Relaxed surfaces of LaInBiSb (C2/m)

Miller indices refer to the conventional cell with roughly a = 23.8 Å, b = 4.4 Å, c = 4.6 Å, beta = 91.3°. A slab's termination, or an adsorbate's site, needn't be the most stable one. Unless it was free, the lattice is the bulk crystal's, which may come from another functional.

A (311) slab (8 Bi, 8 In, 8 La and 8 Sb atoms), relaxed in r2SCAN+rVV10:
32
Lattice="6.41 0 0 -2.0313 12.8606 0 0 0 25.3854" pbc="T T F"
La 1.766 1.771 8.209
Sb 4.932 2.672 8.245
Sb -0.161 7.683 8.239
Bi 1.449 11.645 8.228
Bi -1.833 11.652 8.245
In 4.252 5.464 8.285
In 1.288 5.233 8.548
La 3.069 8.622 8.767
La 5.048 0.526 10.854
In 0.41 3.974 11.086
Bi 1.421 10.427 11.146
In 3.91 3.641 11.198
Sb 3.151 6.409 11.214
Bi 4.674 10.423 11.176
Sb 1.802 1.413 11.337
La -0.072 7.373 11.556
La -0.095 12.105 13.829
Sb 0.063 5.204 14.048
Sb 5.124 0.208 14.171
In 4.365 2.976 14.187
Bi 1.57 9.054 14.209
Bi 4.822 9.051 14.24
In 1.455 2.643 14.299
La 3.227 6.091 14.532
La 3.175 10.856 16.618
In 0.577 1.385 16.838
In 4.023 1.154 17.101
Sb 3.343 3.945 17.14
Bi 1.667 7.825 17.141
Sb -0.005 11.795 17.147
La 0.099 4.846 17.176
Bi 4.794 7.833 17.158

A (11-1) slab (8 Bi, 8 In, 8 La and 8 Sb atoms), relaxed in r2SCAN+rVV10:
32
Lattice="6.41 0 0 -1.7548 11.9236 0 0 0 27.7631" pbc="T T F"
Sb -0.143 8.285 7.951
La 3.105 9.277 8.154
In 4.086 6.292 8.998
Bi 0.127 0.134 9.092
Bi 3.247 0.129 9.063
In 1.075 6.099 9.309
Sb 4.867 3.868 10.281
La 1.698 2.879 10.453
La -0.041 9.538 11.001
Sb 3.173 8.497 11.201
Bi 0.14 0.394 12.21
Bi 3.362 0.391 12.182
In 0.485 6.414 12.212
In 3.958 6.019 12.408
Sb 1.776 4.155 13.498
La 5.014 3.12 13.576
La 3.261 9.923 14.187
Sb 0.089 8.887 14.265
In 4.317 7.024 15.355
Bi 0.258 0.728 15.581
Bi 3.48 0.725 15.553
In 1.38 6.628 15.551
Sb 5.101 4.546 16.562
La 1.906 3.504 16.762
La 0.167 10.164 17.31
Sb 3.408 9.175 17.482
In 0.79 6.944 18.454
Bi 0.373 0.99 18.7
Bi 3.493 0.985 18.671
In 4.189 6.751 18.765
La 5.17 3.766 19.609
Sb 2.008 4.758 19.812

A (111) slab (16 Bi, 16 In, 16 La and 16 Sb atoms), relaxed in r2SCAN+rVV10:
64
Lattice="6.41 0 0 2.6239 23.9609 0 0 0 28.3006" pbc="T T F"
Bi 6.245 23.526 7.888
Bi 2.877 23.624 7.975
Sb 3.158 7.742 8.84
Sb 4.542 19.759 8.798
La 7.785 20.703 9.127
La 6.406 8.635 9.225
In 0.865 5.501 9.329
In 2.594 17.575 9.38
In 4.247 5.243 9.58
In 6.038 17.47 9.691
La 5.049 1.943 9.978
Sb 1.798 2.868 9.997
Sb 3.179 14.844 9.958
La 6.408 13.995 10.104
Bi 1.632 11.112 10.804
Bi 4.82 11.121 10.771
Bi 6.113 23.041 10.951
Bi 2.936 23.059 11.004
Sb 6.506 7.14 12.009
Sb 7.832 19.173 12.032
La 3.281 8.244 12.095
La 4.616 20.196 12.126
In 5.06 16.78 12.413
In 3.922 4.925 12.521
In 0.953 4.455 12.592
In 2.151 16.47 12.631
La 3.278 13.336 12.973
La 1.968 1.339 13.05
Sb 5.128 2.367 13.233
Sb 6.449 14.347 13.239
Bi 1.662 10.567 14.003
Bi 4.917 10.552 14.045
Bi 3.103 22.467 14.298
Bi 6.258 22.482 14.255
Sb 3.423 6.706 15.068
Sb 4.727 18.687 15.062
La 6.583 7.734 15.25
La 7.897 19.697 15.328
In 1.189 4.618 15.709
In 2.615 16.564 15.669
In 4.629 4.147 15.779
In 6.115 16.254 15.887
La 5.27 0.829 16.205
La 6.559 12.837 16.174
Sb 2.046 1.933 16.292
Sb 3.343 13.861 16.268
Bi 1.829 9.974 17.297
Bi 5.062 9.992 17.35
Bi 3.133 21.922 17.497
Bi 6.355 21.913 17.53
La 4.767 19.038 18.196
Sb 6.753 6.204 18.304
La 3.503 7.13 18.322
Sb 7.996 18.19 18.342
In 5.137 15.564 18.61
In 4.305 3.83 18.72
In 2.172 15.458 18.92
In 1.276 3.572 18.972
La 2.145 0.437 19.075
La 3.39 12.331 19.174
Sb 5.393 1.331 19.46
Sb 6.633 13.275 19.503
Bi 1.888 9.41 20.325
Bi 4.93 9.508 20.413

A (100) slab (2 Bi, 2 In, 2 La and 2 Sb atoms), relaxed in r2SCAN+rVV10 with the first 4 atoms held:
8
Lattice="4.4337 0 0 0 4.6293 0 0 0 25.392" pbc="T T F"
Sb 0 4.33 10.3
La 2.217 2 11.322
Bi 0 2.008 13.936
Bi 2.217 4.323 13.936
In 0 2.025 7.937
In 2.217 4.341 7.942
La 2.217 2.013 16.637
Sb 0 4.328 17.322
